Relaxed structures from a DFT study of Mo(CO)6 adsorbed on Mo(110) precovered with 9.1 CO per nm²

They can include metastable forms and reference structures, such as a clean host or a free molecule. Learned potentials proposed many of the starting structures, and made any amorphous part.

A slab (C16Mo100O16), relaxed in rev-vdW-DF2 with the first 50 atoms held:
132
Lattice="13.6343 0 0 -4.5448 12.8545 0 0 0 22.5" pbc="T T F"
Mo 0 0 6
Mo 2.727 0 6
Mo 5.454 0 6
Mo 8.181 0 6
Mo 10.907 0 6
Mo -0.909 2.571 6
Mo 1.818 2.571 6
Mo 4.545 2.571 6
Mo 7.272 2.571 6
Mo 9.998 2.571 6
Mo -1.818 5.142 6
Mo 0.909 5.142 6
Mo 3.636 5.142 6
Mo 6.363 5.142 6
Mo 9.089 5.142 6
Mo -2.727 7.713 6
Mo 0 7.713 6
Mo 2.727 7.713 6
Mo 5.454 7.713 6
Mo 8.181 7.713 6
Mo -3.636 10.284 6
Mo -0.909 10.284 6
Mo 1.818 10.284 6
Mo 4.545 10.284 6
Mo 7.272 10.284 6
Mo 0.909 1.286 8.226
Mo 3.636 1.286 8.226
Mo 6.363 1.286 8.226
Mo 9.089 1.286 8.226
Mo 11.816 1.286 8.226
Mo 0 3.856 8.226
Mo 2.727 3.856 8.226
Mo 5.454 3.856 8.226
Mo 8.181 3.856 8.226
Mo 10.907 3.856 8.226
Mo -0.909 6.427 8.226
Mo 1.818 6.427 8.226
Mo 4.545 6.427 8.226
Mo 7.272 6.427 8.226
Mo 9.999 6.427 8.226
Mo -1.818 8.998 8.226
Mo 0.909 8.998 8.226
Mo 3.636 8.998 8.226
Mo 6.363 8.998 8.226
Mo 9.089 8.998 8.226
Mo -2.727 11.569 8.226
Mo 0 11.569 8.226
Mo 2.727 11.569 8.226
Mo 5.454 11.569 8.226
Mo 8.181 11.569 8.226
Mo 5.436 0.017 10.442
Mo 8.153 0.008 10.444
Mo 7.28 2.569 10.448
Mo 12.72 2.572 10.437
Mo -1.813 5.137 10.433
Mo 3.661 5.128 10.439
Mo 0.944 5.196 10.41
Mo 6.394 5.153 10.435
Mo -2.717 7.693 10.437
Mo -0.014 7.744 10.422
Mo 5.442 7.686 10.407
Mo -0.916 10.29 10.437
Mo 1.801 10.306 10.444
Mo 7.291 10.303 10.41
Mo 9.994 10.256 10.447
Mo 6.339 12.831 10.434
Mo -1.826 12.853 10.45
Mo 0.022 0.016 10.486
Mo 1.816 2.563 10.469
Mo 4.542 2.57 10.463
Mo 10.001 2.576 10.458
Mo 9.121 5.122 10.461
Mo 2.726 7.735 10.473
Mo 8.183 7.712 10.509
Mo 4.545 10.272 10.501
Mo 11.766 1.234 12.585
Mo 0.06 3.939 12.566
Mo -0.906 6.447 12.633
Mo 4.568 6.422 12.597
Mo 7.272 6.394 12.583
Mo 1.821 6.45 12.581
Mo 3.629 9.01 12.591
Mo 9.107 8.969 12.592
Mo 5.439 11.548 12.584
Mo 8.174 11.509 12.597
Mo 0.846 1.27 12.722
Mo 3.575 1.276 12.655
Mo 6.382 1.302 12.705
Mo 9.082 1.261 12.687
Mo 5.421 3.788 12.688
Mo 2.725 3.914 12.698
Mo 8.185 3.852 12.688
Mo 10.036 6.406 12.707
Mo -1.82 9.018 12.679
Mo 0.89 9.001 12.685
Mo -2.708 11.592 12.693
Mo -0.026 11.585 12.681
Mo 2.69 11.582 12.689
Mo 10.943 3.808 12.788
Mo 6.364 8.984 12.818
C -0.903 2.706 13.832
C 4.515 2.683 14.101
C 5.46 7.777 14.147
C 7.244 10.198 14.154
C 10.004 0.69 14.407
O 13.007 1.579 14.437
C 7.257 4.425 14.409
C 1.872 4.528 14.437
C 9.133 7.078 14.391
C 1.703 8.26 14.388
C 3.584 10.887 14.368
C -2.886 12.429 14.542
C 7.048 0.888 14.587
C -2.452 9.514 14.554
C 0.426 11.177 14.635
C 10.211 4.163 14.653
C -1.154 6.557 14.669
O 3.935 1.879 14.844
O 4.94 7.074 14.985
O 7.766 10.91 14.986
O 10.356 0.438 15.491
O 6.94 4.698 15.501
O 1.539 4.776 15.527
O 8.763 7.349 15.468
O 2.046 7.956 15.465
O 3.94 10.613 15.45
O 7.216 0.773 15.73
O -2.714 9.611 15.682
O -2.936 12.765 15.652
O 9.993 4.27 15.787
O -1.242 6.593 15.818
O 0.577 11.039 15.775

A slab (C16Mo100O16), relaxed in rev-vdW-DF2 with the first 50 atoms held:
132
Lattice="13.6343 0 0 -4.5448 12.8545 0 0 0 22.5" pbc="T T F"
Mo 0 0 6
Mo 2.727 0 6
Mo 5.454 0 6
Mo 8.181 0 6
Mo 10.907 0 6
Mo -0.909 2.571 6
Mo 1.818 2.571 6
Mo 4.545 2.571 6
Mo 7.272 2.571 6
Mo 9.998 2.571 6
Mo -1.818 5.142 6
Mo 0.909 5.142 6
Mo 3.636 5.142 6
Mo 6.363 5.142 6
Mo 9.089 5.142 6
Mo -2.727 7.713 6
Mo 0 7.713 6
Mo 2.727 7.713 6
Mo 5.454 7.713 6
Mo 8.181 7.713 6
Mo -3.636 10.284 6
Mo -0.909 10.284 6
Mo 1.818 10.284 6
Mo 4.545 10.284 6
Mo 7.272 10.284 6
Mo 0.909 1.286 8.226
Mo 3.636 1.286 8.226
Mo 6.363 1.286 8.226
Mo 9.089 1.286 8.226
Mo 11.816 1.286 8.226
Mo 0 3.856 8.226
Mo 2.727 3.856 8.226
Mo 5.454 3.856 8.226
Mo 8.181 3.856 8.226
Mo 10.907 3.856 8.226
Mo -0.909 6.427 8.226
Mo 1.818 6.427 8.226
Mo 4.545 6.427 8.226
Mo 7.272 6.427 8.226
Mo 9.999 6.427 8.226
Mo -1.818 8.998 8.226
Mo 0.909 8.998 8.226
Mo 3.636 8.998 8.226
Mo 6.363 8.998 8.226
Mo 9.089 8.998 8.226
Mo -2.727 11.569 8.226
Mo 0 11.569 8.226
Mo 2.727 11.569 8.226
Mo 5.454 11.569 8.226
Mo 8.181 11.569 8.226
Mo 8.201 0.023 10.424
Mo 10.905 0.009 10.441
Mo 13.613 0.008 10.444
Mo 1.804 2.541 10.411
Mo 3.632 5.147 10.418
Mo 6.324 5.119 10.42
Mo 8.2 7.739 10.424
Mo 10.889 7.684 10.422
Mo -0.893 10.301 10.414
Mo 1.793 10.262 10.43
Mo -0.92 2.603 10.46
Mo 4.527 2.55 10.496
Mo 7.292 2.574 10.451
Mo 10.018 2.581 10.45
Mo 0.932 5.118 10.47
Mo 9.084 5.134 10.502
Mo -1.806 5.151 10.466
Mo -0.001 7.701 10.498
Mo 2.754 7.711 10.462
Mo 5.471 7.71 10.478
Mo -3.626 10.29 10.498
Mo 4.514 10.3 10.476
Mo 7.239 10.281 10.464
Mo -1.816 12.839 10.461
Mo 0.935 12.836 10.464
Mo 0.908 1.292 12.566
Mo 3.634 1.263 12.592
Mo 9.081 1.302 12.62
Mo 8.163 3.838 12.595
Mo 0.024 3.881 12.585
Mo 5.481 3.863 12.597
Mo -0.888 6.429 12.602
Mo 10.023 6.447 12.614
Mo 0.947 9.007 12.598
Mo 3.628 8.998 12.602
Mo 6.356 9.01 12.601
Mo 9.063 8.977 12.597
Mo -2.744 11.587 12.588
Mo -0.015 11.557 12.61
Mo 6.345 1.271 12.69
Mo 11.8 1.279 12.686
Mo 1.805 6.43 12.714
Mo 7.282 6.438 12.742
Mo 4.555 6.463 12.689
Mo 5.445 11.539 12.692
Mo 8.182 11.577 12.691
Mo 2.744 3.849 12.787
Mo 10.912 3.869 12.813
Mo -1.807 9.001 12.757
Mo 2.73 11.573 12.799
C 2.161 2.41 14.142
C -1.241 10.36 14.132
C 6.504 5.251 14.22
C -2.357 7.728 14.248
C 3.563 12.824 14.152
C 7.948 7.548 14.299
C 2.061 10.356 14.278
C 9.162 10.92 14.34
C 5.431 1.714 14.45
C 12.142 3.498 14.39
C 9.785 4.404 14.418
C 0.876 6.939 14.438
C 4.267 7.458 14.435
C 12.309 0.625 14.548
C 6.058 10.739 14.453
C 2.978 4.791 14.57
O 8.624 0.66 15.007
O -0.928 11.095 15.036
O 1.859 1.882 15.173
O 6.262 4.801 15.293
O 11.064 7.256 15.314
O 1.782 9.903 15.335
O -0.944 3.493 15.428
O 8.183 7.953 15.382
O 9.535 10.687 15.425
O 5.061 1.868 15.543
O 9.344 4.59 15.483
O 0.51 7.114 15.531
O 4.191 7.912 15.508
O 6.242 10.373 15.545
O 12.478 0.456 15.684
O 3.078 5.028 15.705

A slab (C16Mo100O16), relaxed in rev-vdW-DF2 with the first 50 atoms held:
132
Lattice="13.6343 0 0 -4.5448 12.8545 0 0 0 22.5" pbc="T T F"
Mo 0 0 6
Mo 2.727 0 6
Mo 5.454 0 6
Mo 8.181 0 6
Mo 10.907 0 6
Mo -0.909 2.571 6
Mo 1.818 2.571 6
Mo 4.545 2.571 6
Mo 7.272 2.571 6
Mo 9.998 2.571 6
Mo -1.818 5.142 6
Mo 0.909 5.142 6
Mo 3.636 5.142 6
Mo 6.363 5.142 6
Mo 9.089 5.142 6
Mo -2.727 7.713 6
Mo 0 7.713 6
Mo 2.727 7.713 6
Mo 5.454 7.713 6
Mo 8.181 7.713 6
Mo -3.636 10.284 6
Mo -0.909 10.284 6
Mo 1.818 10.284 6
Mo 4.545 10.284 6
Mo 7.272 10.284 6
Mo 0.909 1.286 8.226
Mo 3.636 1.286 8.226
Mo 6.363 1.286 8.226
Mo 9.089 1.286 8.226
Mo 11.816 1.286 8.226
Mo 0 3.856 8.226
Mo 2.727 3.856 8.226
Mo 5.454 3.856 8.226
Mo 8.181 3.856 8.226
Mo 10.907 3.856 8.226
Mo -0.909 6.427 8.226
Mo 1.818 6.427 8.226
Mo 4.545 6.427 8.226
Mo 7.272 6.427 8.226
Mo 9.999 6.427 8.226
Mo -1.818 8.998 8.226
Mo 0.909 8.998 8.226
Mo 3.636 8.998 8.226
Mo 6.363 8.998 8.226
Mo 9.089 8.998 8.226
Mo -2.727 11.569 8.226
Mo 0 11.569 8.226
Mo 2.727 11.569 8.226
Mo 5.454 11.569 8.226
Mo 8.181 11.569 8.226
Mo 5.446 0.01 10.434
Mo 8.159 0.01 10.447
Mo 7.28 2.571 10.441
Mo -1.813 5.14 10.431
Mo 3.648 5.121 10.438
Mo 0.928 5.174 10.433
Mo 6.388 5.158 10.433
Mo -2.721 7.699 10.438
Mo -0.016 7.735 10.425
Mo 5.437 7.688 10.405
Mo -0.911 10.282 10.435
Mo 1.805 10.3 10.438
Mo 7.291 10.317 10.412
Mo -1.807 12.838 10.433
Mo 0.017 0.021 10.476
Mo 1.817 2.556 10.471
Mo 4.551 2.569 10.463
Mo 10 2.57 10.453
Mo 12.709 2.586 10.455
Mo 9.112 5.127 10.452
Mo 2.722 7.724 10.473
Mo 8.175 7.721 10.509
Mo 4.548 10.274 10.504
Mo 9.995 10.261 10.453
Mo 6.349 12.849 10.457
Mo 0.937 1.282 12.6
Mo -0.911 6.426 12.633
Mo 1.79 6.419 12.589
Mo 4.559 6.42 12.593
Mo 7.258 6.403 12.582
Mo 3.618 8.999 12.588
Mo 9.095 8.981 12.594
Mo 5.439 11.557 12.593
Mo 8.179 11.551 12.615
Mo 3.621 1.259 12.65
Mo 6.379 1.288 12.704
Mo 9.085 1.274 12.688
Mo 11.799 1.274 12.653
Mo -0.02 3.812 12.673
Mo 5.415 3.792 12.686
Mo 2.704 3.918 12.698
Mo 8.161 3.855 12.684
Mo 10.89 3.859 12.712
Mo 10.02 6.412 12.701
Mo -1.818 9.01 12.684
Mo 0.887 8.99 12.684
Mo -2.702 11.582 12.688
Mo -0.015 11.57 12.67
Mo 2.693 11.574 12.688
Mo 6.356 8.995 12.819
C -0.792 2.638 14.086
C 4.481 2.715 14.101
C 5.453 7.773 14.134
C 7.219 10.236 14.14
C 9.863 0.601 14.444
C 7.253 4.417 14.421
C 9.12 7.093 14.383
C 1.656 8.261 14.415
C 3.519 10.841 14.387
C 1.903 4.552 14.456
C -2.495 9.545 14.534
C -3.108 12.491 14.459
C 6.953 0.853 14.61
C 10.227 4.2 14.608
C -1.163 6.548 14.665
C 0.302 11.222 14.666
O 12.476 1.723 14.829
O 3.882 1.92 14.837
O 4.917 7.066 14.963
O 7.737 10.97 14.961
O 1.289 0.058 15.534
O 10.12 0.278 15.533
O 6.945 4.69 15.514
O 8.752 7.359 15.463
O 1.988 7.961 15.494
O 3.847 10.545 15.471
O 1.615 4.82 15.553
O 10.039 4.289 15.749
O -2.776 9.66 15.657
O 7.086 0.725 15.755
O -1.253 6.595 15.815
O 0.416 11.09 15.808

A slab (C22Mo101O22), relaxed in rev-vdW-DF2 with the first 50 atoms held:
145
Lattice="13.6343 0 0 -4.5448 12.8545 0 0 0 27.5" pbc="T T F"
Mo 0 0 6
Mo 2.727 0 6
Mo 5.454 0 6
Mo 8.181 0 6
Mo 10.907 0 6
Mo -0.909 2.571 6
Mo 1.818 2.571 6
Mo 4.545 2.571 6
Mo 7.272 2.571 6
Mo 9.998 2.571 6
Mo -1.818 5.142 6
Mo 0.909 5.142 6
Mo 3.636 5.142 6
Mo 6.363 5.142 6
Mo 9.089 5.142 6
Mo -2.727 7.713 6
Mo 0 7.713 6
Mo 2.727 7.713 6
Mo 5.454 7.713 6
Mo 8.181 7.713 6
Mo -3.636 10.284 6
Mo -0.909 10.284 6
Mo 1.818 10.284 6
Mo 4.545 10.284 6
Mo 7.272 10.284 6
Mo 0.909 1.286 8.226
Mo 3.636 1.286 8.226
Mo 6.363 1.286 8.226
Mo 9.089 1.286 8.226
Mo 11.816 1.286 8.226
Mo 0 3.856 8.226
Mo 2.727 3.856 8.226
Mo 5.454 3.856 8.226
Mo 8.181 3.856 8.226
Mo 10.907 3.856 8.226
Mo -0.909 6.427 8.226
Mo 1.818 6.427 8.226
Mo 4.545 6.427 8.226
Mo 7.272 6.427 8.226
Mo 9.999 6.427 8.226
Mo -1.818 8.998 8.226
Mo 0.909 8.998 8.226
Mo 3.636 8.998 8.226
Mo 6.363 8.998 8.226
Mo 9.089 8.998 8.226
Mo -2.727 11.569 8.226
Mo 0 11.569 8.226
Mo 2.727 11.569 8.226
Mo 5.454 11.569 8.226
Mo 8.181 11.569 8.226
Mo 10.913 0.002 10.45
Mo 13.614 0.025 10.434
Mo 4.546 2.544 10.431
Mo 1.823 2.585 10.447
Mo 7.28 2.57 10.445
Mo 12.717 2.582 10.413
Mo 0.898 5.147 10.445
Mo 6.325 5.12 10.437
Mo -2.717 7.698 10.436
Mo 0.026 7.721 10.438
Mo 8.197 7.745 10.418
Mo -3.622 10.318 10.442
Mo -0.902 10.301 10.412
Mo 4.571 10.259 10.449
Mo 7.265 10.293 10.446
Mo 0.892 12.85 10.431
Mo 3.632 12.83 10.441
Mo 9.993 2.574 10.458
Mo 3.622 5.135 10.461
Mo 9.097 5.134 10.486
Mo 11.816 5.139 10.461
Mo 2.771 7.692 10.461
Mo 5.477 7.72 10.494
Mo 1.817 10.285 10.47
Mo -1.833 12.844 10.465
Mo 6.358 1.205 12.615
Mo 0.864 1.286 12.641
Mo 5.453 3.843 12.601
Mo 2.744 3.886 12.614
Mo 7.324 6.388 12.579
Mo -1.763 9.03 12.572
Mo 0.903 8.991 12.593
Mo 3.579 9.03 12.643
Mo 9.1 9.011 12.571
Mo -2.741 11.588 12.603
Mo 2.73 11.565 12.603
Mo 11.764 1.237 12.702
Mo 3.657 1.335 12.702
Mo 9.085 1.272 12.668
Mo 8.12 3.784 12.713
Mo 10.876 3.834 12.722
Mo 0.018 3.889 12.679
Mo -0.928 6.397 12.7
Mo 1.791 6.456 12.679
Mo 10.037 6.463 12.705
Mo 5.443 11.497 12.662
Mo 8.187 11.541 12.696
Mo -0.016 11.57 12.74
Mo 6.384 8.941 12.773
Mo 4.574 6.406 12.858
C 6.318 5.294 14.112
C 8.006 7.815 14.062
C 9.594 4.74 14.204
C 3.301 5.575 14.281
O 9.321 7.855 14.338
C 1.056 10.784 14.313
C 11.574 0.169 14.448
O 6.548 4.019 14.419
C 1.083 7.239 14.419
C 4.627 8.098 14.356
C 8.971 10.876 14.439
C 4.471 11.66 14.441
C -1.084 12.248 14.366
C 3.378 2.253 14.49
C 11.61 3.077 14.486
C 6.049 1.025 14.637
C 8.809 1.806 14.618
C 0.615 4.077 14.616
C -1.62 6.272 14.612
C -1.712 9.213 14.618
C 0.688 1.077 14.672
O 3.676 8.834 14.755
Mo 6.346 7.185 15.151
O 9.33 4.87 15.357
O 3.185 5.367 15.445
O 1.384 10.52 15.407
O 0.918 7.538 15.535
O 9.251 10.608 15.54
O 4.081 11.707 15.538
O -1.426 12.31 15.487
O 3.337 2.558 15.612
O 11.759 2.915 15.63
O 6.934 12.789 15.591
O -1.846 6.209 15.746
O 5.936 0.927 15.781
O 0.628 0.983 15.818
O 8.759 2.015 15.753
O 0.795 4.166 15.753
O -1.676 9.303 15.765
C 6.279 8.939 16.26
C 7.86 6.779 16.544
C 5.281 6.257 16.723
O 6.225 9.9 16.876
O 8.593 6.73 17.418
O 4.92 5.797 17.703

A slab (C22Mo101O22), relaxed in rev-vdW-DF2 with the first 50 atoms held:
145
Lattice="13.6343 0 0 -4.5448 12.8545 0 0 0 27.5" pbc="T T F"
Mo 0 0 6
Mo 2.727 0 6
Mo 5.454 0 6
Mo 8.181 0 6
Mo 10.907 0 6
Mo -0.909 2.571 6
Mo 1.818 2.571 6
Mo 4.545 2.571 6
Mo 7.272 2.571 6
Mo 9.998 2.571 6
Mo -1.818 5.142 6
Mo 0.909 5.142 6
Mo 3.636 5.142 6
Mo 6.363 5.142 6
Mo 9.089 5.142 6
Mo -2.727 7.713 6
Mo 0 7.713 6
Mo 2.727 7.713 6
Mo 5.454 7.713 6
Mo 8.181 7.713 6
Mo -3.636 10.284 6
Mo -0.909 10.284 6
Mo 1.818 10.284 6
Mo 4.545 10.284 6
Mo 7.272 10.284 6
Mo 0.909 1.286 8.226
Mo 3.636 1.286 8.226
Mo 6.363 1.286 8.226
Mo 9.089 1.286 8.226
Mo 11.816 1.286 8.226
Mo 0 3.856 8.226
Mo 2.727 3.856 8.226
Mo 5.454 3.856 8.226
Mo 8.181 3.856 8.226
Mo 10.907 3.856 8.226
Mo -0.909 6.427 8.226
Mo 1.818 6.427 8.226
Mo 4.545 6.427 8.226
Mo 7.272 6.427 8.226
Mo 9.999 6.427 8.226
Mo -1.818 8.998 8.226
Mo 0.909 8.998 8.226
Mo 3.636 8.998 8.226
Mo 6.363 8.998 8.226
Mo 9.089 8.998 8.226
Mo -2.727 11.569 8.226
Mo 0 11.569 8.226
Mo 2.727 11.569 8.226
Mo 5.454 11.569 8.226
Mo 8.181 11.569 8.226
Mo 10.913 0.002 10.45
Mo 13.614 0.026 10.434
Mo 4.546 2.544 10.432
Mo 1.822 2.586 10.448
Mo 7.279 2.57 10.445
Mo 12.717 2.582 10.415
Mo 0.898 5.147 10.445
Mo 6.325 5.12 10.437
Mo -2.717 7.699 10.436
Mo 0.027 7.721 10.437
Mo 8.197 7.746 10.418
Mo -3.622 10.319 10.442
Mo -0.901 10.301 10.412
Mo 4.57 10.259 10.449
Mo 7.265 10.294 10.446
Mo 0.891 12.85 10.431
Mo 3.632 12.83 10.441
Mo 9.993 2.574 10.458
Mo 3.622 5.134 10.462
Mo 9.097 5.133 10.486
Mo 11.815 5.139 10.461
Mo 2.772 7.692 10.461
Mo 5.478 7.72 10.494
Mo 1.818 10.285 10.47
Mo -1.834 12.844 10.465
Mo 6.357 1.206 12.614
Mo 0.863 1.288 12.641
Mo 5.452 3.843 12.603
Mo 2.744 3.887 12.615
Mo 7.325 6.387 12.578
Mo -1.763 9.03 12.571
Mo 0.904 8.992 12.593
Mo 3.581 9.03 12.645
Mo 9.101 9.014 12.568
Mo -2.741 11.591 12.603
Mo 2.731 11.566 12.603
Mo 11.762 1.236 12.705
Mo 3.657 1.338 12.703
Mo 9.087 1.274 12.669
Mo 8.121 3.783 12.715
Mo 10.877 3.837 12.722
Mo 0.015 3.891 12.681
Mo -0.928 6.399 12.699
Mo 1.791 6.456 12.678
Mo 10.036 6.464 12.704
Mo 5.443 11.496 12.661
Mo 8.186 11.542 12.695
Mo -0.017 11.571 12.738
Mo 6.386 8.941 12.773
Mo 4.575 6.407 12.86
C 6.329 5.289 14.109
C 8 7.822 14.062
C 9.589 4.744 14.203
C 3.302 5.59 14.288
O 9.319 7.856 14.332
C 1.062 10.778 14.306
O 6.554 4.014 14.419
C 1.08 7.238 14.418
C 4.627 8.087 14.358
C 8.964 10.875 14.44
C 4.481 11.662 14.445
C -1.071 12.248 14.372
C 11.595 0.189 14.464
C 3.434 2.269 14.493
C 11.627 3.094 14.485
C 6.09 1.002 14.641
C 8.841 1.81 14.623
C 0.644 4.048 14.609
C -1.614 6.266 14.613
C -1.716 9.213 14.618
C 0.729 1.067 14.675
O 3.68 8.829 14.756
Mo 6.353 7.179 15.155
O 9.329 4.876 15.357
O 1.388 10.517 15.402
O 3.18 5.388 15.451
O 0.914 7.538 15.533
O 9.241 10.605 15.542
O 4.091 11.71 15.542
O -1.404 12.313 15.495
O 3.415 2.579 15.615
O 11.778 2.936 15.629
O 6.956 12.804 15.605
O 0.832 4.126 15.747
O -1.841 6.202 15.746
O 5.985 0.894 15.784
O 0.678 0.97 15.821
O 8.798 2.02 15.758
O -1.682 9.304 15.764
C 6.235 8.917 16.284
C 7.89 6.826 16.534
C 5.345 6.16 16.705
O 6.158 9.872 16.907
O 8.643 6.806 17.39
O 5.024 5.622 17.66

A slab (C22Mo101O22), relaxed in rev-vdW-DF2 with the first 50 atoms held:
145
Lattice="13.6343 0 0 -4.5448 12.8545 0 0 0 27.5" pbc="T T F"
Mo 0 0 6
Mo 2.727 0 6
Mo 5.454 0 6
Mo 8.181 0 6
Mo 10.907 0 6
Mo -0.909 2.571 6
Mo 1.818 2.571 6
Mo 4.545 2.571 6
Mo 7.272 2.571 6
Mo 9.998 2.571 6
Mo -1.818 5.142 6
Mo 0.909 5.142 6
Mo 3.636 5.142 6
Mo 6.363 5.142 6
Mo 9.089 5.142 6
Mo -2.727 7.713 6
Mo 0 7.713 6
Mo 2.727 7.713 6
Mo 5.454 7.713 6
Mo 8.181 7.713 6
Mo -3.636 10.284 6
Mo -0.909 10.284 6
Mo 1.818 10.284 6
Mo 4.545 10.284 6
Mo 7.272 10.284 6
Mo 0.909 1.286 8.226
Mo 3.636 1.286 8.226
Mo 6.363 1.286 8.226
Mo 9.089 1.286 8.226
Mo 11.816 1.286 8.226
Mo 0 3.856 8.226
Mo 2.727 3.856 8.226
Mo 5.454 3.856 8.226
Mo 8.181 3.856 8.226
Mo 10.907 3.856 8.226
Mo -0.909 6.427 8.226
Mo 1.818 6.427 8.226
Mo 4.545 6.427 8.226
Mo 7.272 6.427 8.226
Mo 9.999 6.427 8.226
Mo -1.818 8.998 8.226
Mo 0.909 8.998 8.226
Mo 3.636 8.998 8.226
Mo 6.363 8.998 8.226
Mo 9.089 8.998 8.226
Mo -2.727 11.569 8.226
Mo 0 11.569 8.226
Mo 2.727 11.569 8.226
Mo 5.454 11.569 8.226
Mo 8.181 11.569 8.226
Mo 13.616 0.024 10.434
Mo 4.546 2.544 10.425
Mo 1.822 2.587 10.441
Mo 7.278 2.572 10.443
Mo 12.718 2.585 10.408
Mo 6.327 5.121 10.434
Mo 0.9 5.15 10.445
Mo -2.717 7.698 10.438
Mo 0.023 7.717 10.44
Mo 8.197 7.745 10.417
Mo -3.621 10.317 10.44
Mo -0.902 10.299 10.411
Mo 7.272 10.286 10.439
Mo 0.903 12.845 10.438
Mo 3.626 12.853 10.422
Mo 9.995 2.573 10.452
Mo 3.623 5.135 10.46
Mo 9.098 5.133 10.486
Mo 11.816 5.138 10.457
Mo 2.779 7.697 10.469
Mo 5.473 7.724 10.498
Mo 1.805 10.272 10.458
Mo 4.566 10.283 10.486
Mo -1.83 12.843 10.469
Mo 6.356 12.843 10.47
Mo 6.341 1.225 12.623
Mo 0.858 1.273 12.644
Mo 5.453 3.841 12.599
Mo 2.743 3.881 12.608
Mo 7.323 6.384 12.576
Mo -1.76 9.023 12.572
Mo 0.902 8.989 12.592
Mo 9.096 9.005 12.567
Mo 5.484 11.527 12.624
Mo -2.736 11.575 12.601
Mo 11.76 1.233 12.689
Mo 3.649 1.329 12.698
Mo 9.066 1.277 12.658
Mo 8.119 3.782 12.708
Mo 10.873 3.829 12.724
Mo 0.017 3.885 12.672
Mo -0.93 6.393 12.701
Mo 1.793 6.455 12.679
Mo 10.036 6.457 12.704
Mo 3.562 9.034 12.667
Mo 8.194 11.534 12.687
Mo -0.013 11.563 12.73
Mo 2.745 11.603 12.694
Mo 6.378 8.949 12.762
Mo 4.575 6.406 12.851
C 6.33 5.287 14.108
C 7.991 7.825 14.055
C 9.594 4.722 14.209
C 11.365 0.066 14.324
C 3.293 5.54 14.261
O 9.31 7.85 14.33
C -1.121 12.226 14.344
O 6.554 4.012 14.416
C 1.08 7.214 14.428
C 4.616 8.058 14.369
C 1.029 10.793 14.353
C 8.947 10.866 14.445
C 3.203 2.193 14.475
C 11.56 3.024 14.486
C 3.72 11.543 14.467
C 0.508 1.035 14.646
C 5.927 1.1 14.629
C 8.749 1.728 14.628
C 0.556 4.09 14.626
C -1.639 6.279 14.608
C -1.746 9.213 14.618
O 3.664 8.787 14.772
Mo 6.348 7.17 15.154
O 9.323 4.846 15.361
O 3.187 5.32 15.425
O 6.643 12.59 15.441
O 0.911 7.506 15.544
O 1.211 10.49 15.471
O 9.207 10.594 15.548
O -1.484 12.283 15.46
O 3.104 2.481 15.598
O 11.695 2.836 15.627
O 4.036 11.521 15.587
O -1.871 6.22 15.741
O 0.394 0.921 15.788
O 5.79 1.028 15.774
O 8.686 1.914 15.766
O 0.722 4.189 15.763
O -1.725 9.301 15.765
C 6.249 8.903 16.295
C 7.881 6.8 16.535
C 5.322 6.171 16.703
O 6.191 9.848 16.934
O 8.627 6.768 17.397
O 4.981 5.654 17.663
